Relaxed structures: amorphous SiO2/HfO2 with an oxide layer of 75% Dy and 25% Mo

Each slab has the added oxide between SiO2 below and HfO2 above. Learned potentials melted, quenched and relaxed it. DFT then relaxed only its middle, for up to 12 steps.

A slab (Dy6Hf24Mo2O111Si24), relaxed in r2SCAN:
167
Lattice="10.5 0 0 0 10.5 0 0 0 30" pbc="T T F"
O 8.882 0.385 5.179
O 0.942 1.291 5.273
O 3.593 0.827 5.407
O 0.524 9.231 5.402
O 6.196 0.616 5.492
O 0.556 6.672 5.634
Si 10.387 0.167 5.759
O 2.601 3.229 5.915
Si 7.65 1.052 6.025
Si 2.325 1.642 6.016
O 7.774 2.646 5.972
O 9.667 4.363 6.131
O 2.803 8.039 6.138
O 5.389 7.23 6.322
Si 1.197 8.036 6.255
Si 4.857 0.524 6.39
O 7.023 5.058 6.395
O 4.294 5.002 6.726
Si 0.125 5.529 6.7
Si 8.195 3.984 6.751
Si 5.708 5.776 6.983
Si 4.173 8.086 6.999
Si 2.924 4.26 7.13
O 4.696 9.592 7.091
O 10.269 0.291 7.37
O 1.544 5.079 7.36
O 7.701 0.554 7.577
O 2.305 1.253 7.619
O 4.858 1.587 7.648
O 9.619 6.216 7.794
O 0.794 8.129 7.852
O 8.339 3.732 8.348
O 8.791 8.791 8.274
Si 8.999 10.402 8.28
Si 3.509 1.893 8.525
O 3.242 3.494 8.535
O 3.883 7.493 8.493
Si 9.894 7.629 8.53
O 5.988 5.991 8.571
Si 4.969 6.845 9.54
O 9.177 0.355 9.787
Si 8.522 3.865 9.941
O 3.496 1.215 9.974
O 10.192 7.391 10.131
O 5.786 8.091 10.159
O 9.818 3.004 10.52
O 8.638 5.359 10.532
O 7.243 3.088 10.603
O 4.065 6.104 10.597
Dy 2.1 6.684 11.046
O 0.966 4.898 11.215
Si 9.178 6.704 11.237
O 4.547 3.11 11.327
Si 3.423 1.949 11.42
O 6.82 10.198 11.399
Si 6.558 8.622 11.455
Dy 8.411 1.192 11.554
O 1.847 2.424 11.589
Si 0.55 3.431 11.605
O 7.874 7.605 11.575
Si 6.078 3.35 11.835
O 2.105 8.548 12.135
O 6.22 4.84 12.315
O 3.903 0.946 12.629
O 9.941 6.631 12.652
O 6.567 2.119 12.776
O 5.874 8.411 12.914
O 10.192 3.138 13.007
O 2.76 5.918 13.109
O 8.41 0.195 13.53
Si 1.636 9.126 13.53
Dy 6.042 0.127 13.585
Dy 6.871 6.353 13.622
O 1.741 0.225 13.816
O 0.096 8.822 13.858
O 3.118 3.081 14.034
Si 9.853 7.41 14.146
O 8.341 4.778 14.198
Mo 3.043 1.438 14.444
Si 9.379 3.62 14.387
Mo 3.19 6.551 14.628
O 8.367 7.552 14.672
O 2.644 8.322 14.701
O 4.926 6.516 14.807
Si 8.638 0.592 15.074
O 8.747 2.265 15.084
O 0.385 6.648 15.145
O 4.508 0.796 15.244
O 0.02 3.916 15.566
O 7.189 0.086 15.731
O 2.649 5.422 15.923
O 9.839 0.218 16.046
O 2.167 1.63 16.078
Hf 0.4 5.521 16.764
Dy 0.029 2.072 16.898
Hf 3.429 1.227 17.744
O 9.168 5.524 17.654
O 4.667 6.347 17.725
O 5.579 8.717 17.745
Hf 7.027 10.148 17.729
O 4.263 3.125 17.879
O 1.467 4.113 17.878
O 6.725 4.407 17.917
Hf 3.372 4.875 17.892
Dy 6.928 6.616 17.875
O 8.214 8.489 18.034
O 5.413 0.877 18.144
O 7.899 1.543 18.12
O 1.951 6.747 18.103
Hf 3.711 8.123 18.125
O 2.688 9.853 18.059
O 1.51 1.606 18.451
Hf 6.263 2.76 18.688
O 9.929 3.066 19.028
O 10.102 10.343 19.075
O 9.984 6.763 19.635
Hf 9.074 4.923 19.695
Hf 9.218 8.61 19.762
O 3.275 1.347 19.918
Hf 9.075 1.408 19.879
Hf 1.482 3.124 19.924
O 3.099 4.858 19.894
Hf 1.575 10.436 19.906
O 7.437 6.402 19.997
O 3.376 8.089 19.993
Hf 1.459 6.681 20.132
O 7.64 10.179 20.061
O 7.633 3.101 20.183
O 0.8 8.604 20.405
O 0.527 4.812 20.505
O 0.549 1.486 20.785
O 5.161 3.093 21.02
O 5.097 10.094 21.299
O 5.061 6.589 21.371
O 8.519 8.354 21.718
Hf 4.117 1.337 21.81
O 8.468 1.347 21.809
O 2.65 3.119 21.826
Hf 4.106 4.843 21.815
O 8.532 4.878 21.75
O 2.619 10.136 21.812
O 2.592 6.562 21.874
Hf 4.163 8.362 21.89
Hf 7.018 3.104 22.12
Hf 7.018 6.608 22.119
Hf 7.018 10.105 22.123
O 6.128 1.355 22.745
O 6.13 4.856 22.738
O 6.127 8.355 22.746
O 0.103 3.095 22.776
O 0.102 6.601 22.779
O 0.102 10.099 22.787
Hf 9.54 1.353 23.492
Hf 9.542 4.854 23.479
Hf 9.54 8.354 23.488
O 3.18 1.351 23.665
Hf 1.854 3.1 23.712
O 3.182 4.855 23.664
Hf 1.855 6.602 23.714
O 3.184 8.354 23.676
Hf 1.855 10.099 23.718
O 8.326 3.103 23.839
O 8.324 6.598 23.835
O 8.323 10.099 23.845
O 0.815 1.354 24.561
O 0.815 4.849 24.552
O 0.814 8.348 24.559

A slab (Dy6Hf24Mo2O111Si24), relaxed in r2SCAN:
167
Lattice="10.5 0 0 0 10.5 0 0 0 30" pbc="T T F"
O 8.595 2.858 5.407
O 0.786 3.398 5.583
O 10.207 0.818 5.672
O 5.875 2.416 5.729
O 2.65 5.409 5.746
O 3.262 2.797 5.882
O 1.741 9.798 5.948
Si 10.053 2.413 6.01
O 3.583 8.041 5.956
O 4.184 0.282 6.168
Si 7.246 3.088 6.309
Si 2.167 3.931 6.287
Si 4.482 1.883 6.413
O 9.866 8.601 6.366
O 5.073 6.066 6.52
Si 3.209 9.513 6.543
Si 0.245 10.005 6.482
O 7.181 4.684 6.591
Si 3.532 6.531 6.56
O 7.477 7.368 6.557
Si 6.567 6.095 7.094
Si 8.673 8.107 7.39
O 10.048 2.59 7.62
O 7.49 2.323 7.718
O 2.063 4.099 7.921
O 4.572 2.184 8.002
O 2.935 6.519 8.08
O 3.147 9.309 8.145
O 0.291 10.341 8.072
O 8.343 9.506 8.184
Si 8.811 2.454 8.64
O 6.499 6.269 8.715
O 8.938 7.068 8.659
Si 2.335 5.307 8.992
Si 9.527 10.202 9.082
Si 4.581 3.202 9.372
O 9.013 1.124 9.593
O 8.675 3.682 9.643
O 6.076 3.751 9.681
O 3.624 4.538 9.669
O 1.075 6.051 9.742
Si 7.69 6.747 9.669
Si 3.157 9.227 9.764
O 10.173 8.99 10.033
O 4.679 8.837 10.238
O 2.721 0.148 10.391
Si 0.6 7.589 10.442
O 2.121 8.187 10.435
O 7.303 8.086 10.501
O 4.167 2.251 10.584
Si 7.395 3.977 10.613
O 7.77 5.623 10.86
Si 5.885 8.5 11.243
Si 3.087 1.377 11.345
O 10.26 7.128 11.727
O 1.741 2.137 11.83
O 7.346 3.205 11.971
O 6.332 9.819 12.095
O 5.652 7.276 12.271
O 3.841 0.995 12.721
Dy 8.451 6.93 12.814
Si 1.173 2.335 13.34
O 10.263 3.012 13.356
Si 6.938 10.074 13.591
O 8.063 0.638 13.758
O 3.467 9.075 13.754
Dy 8.234 2.832 13.875
O 7.718 5.11 13.942
Si 3.936 0.078 14.017
O 1.073 0.794 14.072
Dy 5.02 7.727 14.245
O 7.2 8.548 14.217
O 2.322 3.055 14.277
O 5.573 0.053 14.445
O 9.377 6.798 14.876
Si 8.522 5.507 15.316
O 3.443 0.916 15.366
O 9.854 9.308 15.35
Mo 0.371 0.159 15.67
Si 2.959 2.523 15.671
O 9.196 4.148 15.85
O 4.848 6.311 15.98
O 4.383 3.093 16.135
O 9.789 1.413 16.241
O 7.053 2.571 16.153
O 4.286 8.823 16.257
O 7.456 6.129 16.395
Dy 8.262 8.206 16.475
Dy 5.57 1.017 16.561
O 1.899 2.604 16.864
Dy 5.899 4.481 16.874
O 6.981 9.887 17.007
O 1.4 10.099 16.964
O 2.609 6.479 17.299
Mo 4.164 7.433 17.271
Hf 8.754 2.854 17.401
O 7.51 4.121 18.308
O 5.445 7.637 18.546
O 10.254 3.615 18.572
O 8.309 1.293 18.734
O 8.312 8.359 18.719
O 5.619 0.929 18.756
O 2.992 0.977 18.763
O 3.117 8.323 18.821
Hf 1.705 2.635 18.891
O 5.043 4.731 18.89
O 0.48 8.143 18.853
O 0.445 1.021 19.091
Hf 7.22 10.095 19.053
Hf 1.837 6.666 19.205
Hf 1.743 9.914 19.251
O 2.006 4.663 19.396
Hf 6.969 4.617 20.147
Hf 4.389 1.091 20.314
O 8.56 5.957 20.253
Hf 9.555 8.143 20.328
Hf 9.485 1.375 20.45
O 3.182 2.732 20.448
Hf 10.056 4.57 20.395
Hf 4.546 8.138 20.439
Hf 3.951 4.586 20.523
O 3.231 6.549 20.644
O 8.598 10.02 20.615
O 8.494 3.228 20.672
O 5.898 9.718 20.729
O 3.325 9.86 20.683
O 0.496 6.422 20.82
O 0.566 2.81 20.924
O 5.717 3.082 20.895
O 5.798 6.234 20.923
O 0.597 9.647 20.901
O 4.614 1.107 22.532
O 9.865 1.112 22.526
O 4.611 4.61 22.53
O 9.859 4.612 22.527
O 4.613 8.11 22.533
O 9.862 8.104 22.53
O 1.89 1.105 22.728
O 7.142 1.107 22.719
O 1.888 4.607 22.732
O 7.138 4.606 22.72
O 1.89 8.1 22.731
O 7.139 8.107 22.721
Hf 0.775 2.856 23.014
Hf 6.024 2.856 23.011
Hf 0.774 6.353 23.02
Hf 6.024 6.356 23.01
Hf 0.777 9.854 23.013
Hf 6.023 9.857 23.014
Hf 3.361 1.104 24.117
Hf 8.611 1.107 24.109
Hf 3.362 4.604 24.118
Hf 8.608 4.606 24.111
Hf 3.361 8.103 24.12
Hf 8.609 8.105 24.112
O 2.213 2.855 24.544
O 4.654 2.855 24.483
O 7.461 2.856 24.537
O 9.902 2.858 24.482
O 4.657 6.356 24.486
O 7.462 6.357 24.535
O 9.903 6.355 24.491
O 2.212 9.852 24.543
O 4.655 9.858 24.489
O 7.462 9.857 24.538
O 9.903 9.859 24.48
O 2.215 6.354 24.55

A slab (Dy6Hf24Mo2O111Si24), relaxed in r2SCAN:
167
Lattice="10.5 0 0 0 10.5 0 0 0 30" pbc="T T F"
O 2.804 2.815 5.479
O 8.186 3.61 5.461
O 5.684 2.677 5.627
O 4.209 0.537 5.69
O 9.304 6.249 5.717
O 7.726 0.898 5.845
O 0.268 4.088 5.8
O 0.856 7.983 5.902
Si 4.201 2.12 6.052
Si 7.235 2.443 6.135
Si 9.264 4.665 6.134
O 8.827 8.846 6.144
O 6.186 9.282 6.123
O 3.549 8.567 6.21
Si 1.425 3.113 6.371
Si 9.853 7.605 6.453
Si 4.667 9.713 6.511
Si 7.643 9.903 6.536
O 0.707 1.694 6.765
Si 2.077 8.446 6.886
O 1.689 9.894 7.49
O 4.124 2.274 7.658
O 8.797 4.752 7.689
O 7.365 2.613 7.758
O 1.978 3.761 7.756
Si 0.971 0.713 8.048
O 2.145 7.383 8.118
O 10.065 7.369 8.08
O 4.688 10.034 8.1
O 7.71 10.076 8.147
Si 2.926 2.761 8.625
Si 7.881 3.848 8.675
O 10.11 0.345 8.81
O 1.993 1.491 9.055
Si 0.854 7.152 9.083
O 6.452 4.427 9.213
Si 8.605 0.134 9.387
O 0.637 5.63 9.648
Si 4.639 9.634 9.673
O 3.765 3.571 9.763
O 9.004 3.756 9.847
O 7.712 1.427 9.891
O 5.199 8.14 10.03
O 0.855 8.275 10.234
Si 5.244 4.109 10.259
O 3.14 9.713 10.31
Si 10.264 4.565 10.516
O 5.335 0.336 10.578
O 8.747 9.836 10.807
Si 6.521 1.408 10.992
O 5.002 5.532 10.993
O 0.713 3.35 11.086
Si 2.15 8.63 11.147
O 5.785 2.845 11.168
Si 4.619 7.096 11.198
O 3.004 7.234 11.161
O 9.675 5.335 11.803
O 9.857 1.301 12.141
Si 8.72 0.167 12.246
O 7.215 0.831 12.333
Si 0.432 2.473 12.441
O 1.931 9.428 12.485
O 5.091 7.666 12.627
Dy 3.338 0.499 12.664
O 7.798 3.859 12.977
O 7.612 7.496 12.979
O 0.177 7.625 13.05
O 1.761 1.893 13.103
Si 9.152 4.62 13.171
O 10.347 3.506 13.589
O 8.882 9.733 13.556
Si 6.143 7.319 13.834
Mo 9.21 7.773 13.858
O 4.758 1.93 13.974
O 6.069 5.816 14.308
O 9.195 5.806 14.291
Dy 6.286 3.605 14.46
O 3.575 10.265 14.679
O 6.082 8.474 14.992
O 7.754 1.616 15.13
Si 4.225 1.165 15.308
Dy 1.195 2.706 15.585
O 9.112 8.037 15.643
Dy 7.555 10.096 15.628
O 2.134 4.698 15.736
O 3.683 6.962 15.732
O 3.068 1.891 16.104
O 7.589 4.019 16.067
O 5.396 0.56 16.302
O 4.772 4.366 16.293
Dy 4.038 8.992 16.446
O 10.38 1.241 16.544
Dy 8.706 5.762 16.507
Mo 3.434 5.477 16.618
O 10.135 4.023 16.709
Hf 8.565 2.388 16.757
O 7.771 0.251 17.642
O 2.366 8.906 17.939
O 1.931 5.97 18.087
O 1.667 2.66 18.248
O 7.261 5.758 18.159
O 7.092 2.677 18.266
O 4.417 5.835 18.286
O 9.881 6.221 18.366
O 10.146 9.49 18.447
O 4.9 9.594 18.36
O 4.618 2.553 18.487
Hf 0.459 0.91 18.554
Hf 5.872 0.865 18.561
O 9.661 2.541 18.635
Hf 0.523 4.316 18.693
Hf 5.864 4.344 18.69
Hf 0.759 7.799 18.731
O 2.137 0.621 19.679
O 7.449 7.99 19.731
Hf 3.149 2.476 19.838
Hf 3.475 9.397 19.82
Hf 8.358 6.22 19.882
Hf 8.555 9.587 19.865
Hf 3.262 6.054 19.967
O 7.258 0.768 20.108
Hf 8.281 2.589 20.062
O 2.07 4.309 20.083
O 7.229 4.35 20.229
O 2.026 7.743 20.205
O 4.577 0.761 20.325
O 9.803 4.379 20.326
O 9.872 0.802 20.356
O 4.607 4.356 20.356
O 4.521 7.72 20.394
O 9.887 7.808 20.374
O 3.438 2.543 22.015
O 8.688 2.551 22.019
O 3.443 6.049 22.015
O 8.691 6.048 22.02
O 8.692 9.548 22.019
O 3.441 9.555 22.019
O 0.716 2.549 22.215
O 5.966 2.546 22.212
O 0.719 6.047 22.209
O 5.969 6.049 22.216
O 0.718 9.548 22.217
O 5.971 9.549 22.21
Hf 4.852 0.797 22.503
Hf 10.104 0.798 22.503
Hf 4.855 4.297 22.498
Hf 10.102 4.298 22.503
Hf 4.856 7.799 22.5
Hf 10.104 7.797 22.503
Hf 2.19 2.547 23.602
Hf 7.437 2.547 23.603
Hf 2.191 6.046 23.598
Hf 7.441 6.047 23.606
Hf 2.19 9.548 23.604
Hf 7.439 9.548 23.603
O 1.042 0.798 24.03
O 3.483 0.799 23.978
O 6.29 0.797 24.029
O 8.731 0.8 23.974
O 1.043 4.3 24.028
O 3.485 4.297 23.969
O 6.292 4.298 24.027
O 8.734 4.299 23.978
O 1.044 7.795 24.029
O 3.484 7.8 23.97
O 6.293 7.801 24.031
O 8.735 7.798 23.976

A slab (Dy6Hf24Mo2O111Si24), relaxed in r2SCAN:
167
Lattice="10.5 0 0 0 10.5 0 0 0 29" pbc="T T F"
O 7.322 1.73 5.025
O 6.641 9.567 5.104
O 9.236 10.458 5.133
O 0.609 8.67 5.25
O 7.77 4.581 5.343
O 7.495 7.1 5.291
O 1.306 0.767 5.493
Si 7.697 0.242 5.577
O 10.034 6.24 5.556
O 4.83 7.526 5.692
O 2.22 6.694 5.75
Si 6.352 8.117 5.837
Si 0.179 10.134 5.788
Si 7.357 3.101 5.931
Si 8.454 5.959 5.933
O 3.028 2.708 5.963
O 4.219 4.967 6.053
Si 0.727 7.261 6.05
Si 3.73 6.478 6.317
O 5.844 3.1 6.548
Si 1.938 1.7 6.665
Si 4.263 3.494 6.72
O 8.655 2.882 6.86
O 7.672 0.173 7.211
O 6.643 8.289 7.419
O 0.143 10.117 7.418
O 0.671 2.4 7.466
O 8.443 6.073 7.566
O 0.541 7.594 7.651
O 2.887 0.908 7.752
O 3.634 6.554 7.914
Si 9.725 2.888 8.047
Si 7.491 9.409 8.22
O 3.903 3.24 8.312
Si 0.024 8.908 8.499
O 10.012 4.357 8.682
O 8.905 8.798 8.748
Si 3.422 1.807 9.002
Si 8.896 5.458 8.972
O 9.04 2.165 9.337
O 7.645 4.556 9.527
Si 3.396 6.302 9.541
O 6.753 10.015 9.545
O 0.951 9.343 9.692
O 4.554 0.94 9.753
O 1.776 6.472 9.765
O 9.593 6.42 10.075
O 2.287 2.029 10.176
O 6.613 2.256 10.217
Si 7.984 3.087 10.177
Si 6.035 0.728 10.365
O 3.865 4.979 10.363
O 4.182 7.525 10.359
Si 0.556 6.526 10.815
Si 0.514 9.464 11.256
O 9.58 10.08 11.476
O 8.573 3.474 11.631
Si 2.125 1.456 11.701
O 0.513 7.901 11.679
O 6.171 0.391 11.932
O 1.746 10.382 11.86
O 0.788 5.394 11.96
Si 4.249 7.506 11.984
Dy 4.413 3.905 12.154
O 0.82 2.249 12.406
O 3.488 1.777 12.501
O 5.299 6.269 12.529
O 2.825 7.009 12.539
O 4.663 8.836 12.708
Dy 7.897 9.7 12.728
Si 7.899 3.986 13.005
Si 1.926 5.794 13.066
O 6.403 3.358 13.171
O 7.694 5.571 13.257
O 2.825 4.521 13.465
O 8.84 1.051 13.581
Si 6.419 6.452 13.704
Dy 4.598 0.165 13.836
O 7.087 7.9 13.868
O 9.811 8.415 13.948
Mo 10.382 1.94 13.957
O 8.854 3.468 14.2
O 1.2 6.325 14.443
O 0.743 0.656 14.618
O 6.724 10.377 14.574
Dy 7.152 1.959 14.943
O 4.955 2.015 15.243
O 5.68 6.269 15.207
O 0.649 3.159 15.253
Mo 10.307 8.016 15.537
Hf 1.179 4.889 15.825
O 4.53 9.426 15.825
O 1.365 8.613 15.867
Dy 6.649 8.613 15.858
O 9.968 6.217 16.179
O 9.017 9.16 16.336
O 8.757 1.851 16.367
O 3.091 4.755 16.488
Hf 4.632 5.955 16.896
Dy 4.293 2.571 17.145
O 7.637 7.137 17.526
O 3.049 0.858 17.613
O 5.606 4.439 17.593
O 5.737 0.723 17.657
O 0.445 4.403 17.731
O 5.146 7.784 17.714
Hf 4.255 9.782 17.746
O 0.424 0.895 17.789
Hf 9.663 2.597 17.847
O 10.412 7.918 18.109
Hf 9.277 6.077 18.212
Hf 9.562 9.9 18.215
O 8.376 4.152 18.268
O 2.603 6.213 18.783
O 8.579 1.26 18.923
O 2.675 9.36 19.04
O 2.842 2.858 19.101
O 7.846 9.385 19.109
Hf 1.777 0.982 19.229
Hf 6.639 7.699 19.259
Hf 6.739 0.715 19.375
Hf 1.687 4.426 19.372
Hf 6.697 4.481 19.369
Hf 1.488 7.802 19.364
O 5.871 2.61 19.743
O 5.411 9.579 19.741
O 0.365 2.653 19.776
O 0.216 6.03 19.838
O 5.43 6.041 19.802
O 7.969 6.173 19.775
O 0.275 9.722 19.845
O 6.696 7.849 21.449
O 1.448 0.849 21.461
O 6.697 0.85 21.451
O 1.446 4.348 21.458
O 6.695 4.352 21.451
O 1.448 7.853 21.457
O 4.169 0.853 21.643
O 4.165 4.35 21.643
O 9.418 7.853 21.645
O 9.422 0.85 21.651
O 9.42 4.352 21.651
O 4.17 7.851 21.651
Hf 0.037 2.601 21.942
Hf 5.285 2.602 21.93
Hf 0.033 6.104 21.936
Hf 5.283 6.1 21.932
Hf 0.038 9.601 21.941
Hf 5.286 9.602 21.93
Hf 2.704 0.85 23.042
Hf 7.949 0.849 23.037
Hf 2.699 4.349 23.04
Hf 7.946 4.35 23.037
Hf 7.946 7.85 23.036
Hf 2.699 7.85 23.041
O 1.405 2.602 23.418
O 6.653 2.603 23.404
O 1.401 6.105 23.409
O 6.649 6.101 23.408
O 1.407 9.6 23.416
O 6.654 9.602 23.405
O 3.849 2.601 23.459
O 9.094 2.6 23.463
O 3.844 6.097 23.461
O 9.092 6.103 23.46
O 3.85 9.604 23.46
O 9.095 9.598 23.464

A slab (Dy6Hf24Mo2O111Si24), relaxed in r2SCAN:
167
Lattice="10.5 0 0 0 10.5 0 0 0 30" pbc="T T F"
O 9.89 1.242 5.431
O 2.17 0.05 5.472
O 4.675 0.869 5.497
O 7.197 1.579 5.674
O 4.207 8.718 5.834
O 5.341 3.475 5.952
Si 0.76 0.581 6.125
Si 3.661 10.243 6.102
Si 5.706 1.906 6.217
O 4.379 6.017 6.211
O 2.787 3.875 6.314
Si 8.631 1.666 6.425
Si 4.265 4.461 6.666
Si 4.683 7.5 6.824
O 0.191 9.733 6.831
O 1.183 1.843 7.05
O 8.65 3.185 7.014
O 0.354 4.46 6.982
O 6.298 7.531 7.086
Si 1.56 3.396 7.261
O 8.454 5.859 7.389
Si 9.352 4.511 7.618
O 8.646 0.603 7.667
O 3.704 10.429 7.727
O 5.608 1.663 7.834
Si 7.62 7.162 7.973
O 8.622 8.437 7.97
Si 9.533 9.768 7.974
O 3.813 7.754 8.18
O 4.452 4.374 8.291
Si 4.726 0.668 8.757
O 2.054 3.38 8.806
O 9.582 4.357 9.214
Si 3.56 3.485 9.372
O 10.306 9.914 9.414
O 5.554 10.033 9.469
O 3.989 1.906 9.642
O 7.334 6.897 9.633
O 1.758 7.057 9.574
Si 3.101 7.99 9.572
O 2.504 9.532 9.757
O 7.622 2.586 10.428
O 9.782 6.898 10.411
Si 1.065 9.843 10.433
Si 8.896 3.615 10.516
O 3.456 4.405 10.708
O 4.071 7.716 10.839
Si 8.323 6.457 10.897
Si 0.803 7.034 10.895
O 1.212 0.706 11.32
O 10.091 2.828 11.265
O 8.324 4.909 11.329
Dy 5.764 9.256 11.368
O 0.911 8.601 11.498
O 5.549 1.092 11.685
Si 6.536 2.398 11.671
O 5.665 3.77 11.681
Si 10.486 1.51 12.107
Si 4.163 4.128 12.139
O 1.392 6.15 12.052
O 9.22 0.476 12.192
O 7.955 7.229 12.321
O 3.399 3.011 12.945
Dy 3.044 7.303 12.855
Dy 3.644 0.951 12.976
O 4.224 9.234 12.985
O 7.335 2.454 13.071
O 7.092 9.677 13.124
O 4.268 5.453 13.184
Si 8.547 10.286 13.501
O 0.499 1.783 13.584
Si 8.601 7.533 13.831
O 9.421 8.937 13.854
O 5.232 0.79 14.421
O 9.595 6.402 14.419
O 1.692 6.951 14.684
O 8.425 0.739 14.835
Dy 5.598 9.196 14.8
Hf 6.698 2.021 14.905
O 5.305 3.699 14.881
O 4.29 7.258 14.973
O 7.408 7.621 14.956
O 0.531 4.373 15.188
Mo 4.675 5.294 15.2
Si 0.465 5.965 15.193
O 2.612 1.181 15.271
Dy 10.316 2.422 15.449
O 8.133 3.231 15.893
O 3.628 9.394 16.031
O 3.263 5.282 16.225
O 5.973 5.764 16.341
Hf 2.735 7.507 16.397
Mo 2.54 0.244 16.7
O 5.821 1.764 16.719
O 0.642 6.439 16.8
O 1.412 9.187 16.792
Hf 7.321 7.153 16.989
O 6.258 8.904 17.02
O 1.05 1.247 17.373
Si 8.157 3.847 17.374
O 8.458 5.446 17.398
O 9.697 3.444 17.83
O 3.664 0.509 18.209
O 8.909 7.707 18.26
O 3.7 7.776 18.28
O 3.915 3.552 18.423
Hf 5.453 2.283 18.468
O 7.091 3.43 18.486
O 9.359 0.437 18.621
Hf 10.324 5.577 18.587
Dy 0.069 9.081 18.56
O 6.446 7.108 18.898
Hf 5.514 8.99 18.887
Hf 0.022 2.123 19.104
O 6.279 0.529 19.201
O 1.063 4.162 19.287
O 1.059 7.02 19.266
O 1.702 9.434 19.922
Hf 2.911 3.784 20.042
O 1.688 1.895 20.148
Hf 8.057 7.423 20.149
Hf 2.775 7.491 20.08
Hf 8.059 0.265 20.164
Hf 2.988 0.404 20.216
O 9.293 5.808 20.346
O 6.854 9.048 20.404
O 3.603 5.664 20.522
O 9.252 1.974 20.611
O 4.23 2.102 20.583
O 4.161 9.119 20.552
O 9.336 9.076 20.564
O 2.878 0.368 22.257
O 8.129 0.365 22.251
O 2.887 3.861 22.256
O 8.138 3.855 22.252
O 2.88 7.37 22.26
O 8.132 7.365 22.253
O 0.166 3.862 22.445
O 5.415 3.863 22.444
O 0.156 0.366 22.451
O 5.406 0.364 22.453
O 0.158 7.364 22.451
O 5.407 7.366 22.454
Hf 4.294 2.115 22.74
Hf 9.544 2.114 22.737
Hf 4.298 5.612 22.741
Hf 9.549 5.61 22.735
Hf 4.291 9.116 22.745
Hf 9.543 9.115 22.737
Hf 1.627 0.366 23.841
Hf 6.879 0.363 23.837
Hf 1.631 3.862 23.839
Hf 6.882 3.86 23.835
Hf 1.629 7.365 23.842
Hf 6.882 7.363 23.838
O 2.922 2.115 24.214
O 8.172 2.11 24.21
O 2.926 5.614 24.21
O 8.177 5.609 24.204
O 2.921 9.12 24.217
O 8.173 9.115 24.208
O 0.48 2.118 24.266
O 5.732 2.116 24.265
O 0.485 5.612 24.265
O 5.738 5.611 24.265
O 0.48 9.115 24.265
O 5.733 9.114 24.268
